Relaxed point defects in Mo6NiZn3N2 (R32)

Each is one defect in a periodic cell, named by the atoms that it adds and removes. Nearby atoms may have rearranged, and its site needn't be the most stable one. Unless it was free, the lattice is the bulk crystal's, which may come from another functional.

One N vacancy (Mo24N7Ni4Zn12), relaxed in r2SCAN:
47
Lattice="4.77 -2.754 7.7422 -4.77 -2.754 7.7422 0 -5.508 -7.7422" pbc="T T T"
Ni 0 -5.508 -4.157
Mo 0.773 -6.867 -1.951
Mo -1.563 -5.498 -1.951
Mo 0.79 -4.159 -1.951
N -1.232 -7.579 -1.916
N 2.41 -5.54 -1.916
N -1.178 -3.405 -1.916
Mo 2.773 -4.802 0
Mo -1.997 -3.46 0
Ni 0 -5.508 0.307
Zn 1.694 -7.254 0.744
Zn -2.359 -6.102 0.744
Zn 0.665 -3.168 0.744
Mo -3.278 -8.702 1.255
Mo 4.405 -6.75 1.255
Mo -1.127 -1.072 1.255
Mo -0.405 -7.11 2.547
Mo 1.59 -5.057 2.547
Mo -1.185 -4.356 2.547
Zn 2.423 -7.667 3.121
Zn -3.082 -6.527 3.121
Zn 0.659 -2.33 3.121
Mo -2.009 -8.988 3.871
N 0 -5.508 3.871
Mo 4.019 -5.508 3.871
Mo -2.009 -2.028 3.871
Zn 0.659 -8.686 4.621
Zn -3.082 -4.489 4.621
Zn 2.423 -3.349 4.621
Mo -1.185 -6.659 5.195
Mo 1.59 -5.959 5.195
Mo -0.405 -3.906 5.195
Mo -1.127 -9.944 6.488
Mo 4.405 -4.266 6.488
Mo -3.278 -2.314 6.488
Zn 0.665 -7.848 6.998
Zn -2.359 -4.914 6.998
Zn 1.694 -3.762 6.998
Ni 0 -5.508 7.435
Mo -0.775 -2.754 7.742
N -1.178 -7.611 9.658
Mo 0.79 -6.856 9.694
Mo -1.563 -5.518 9.694
N 2.41 -5.476 9.658
Mo 0.773 -4.149 9.694
N -1.232 -3.437 9.658
Ni 0 -5.508 11.899
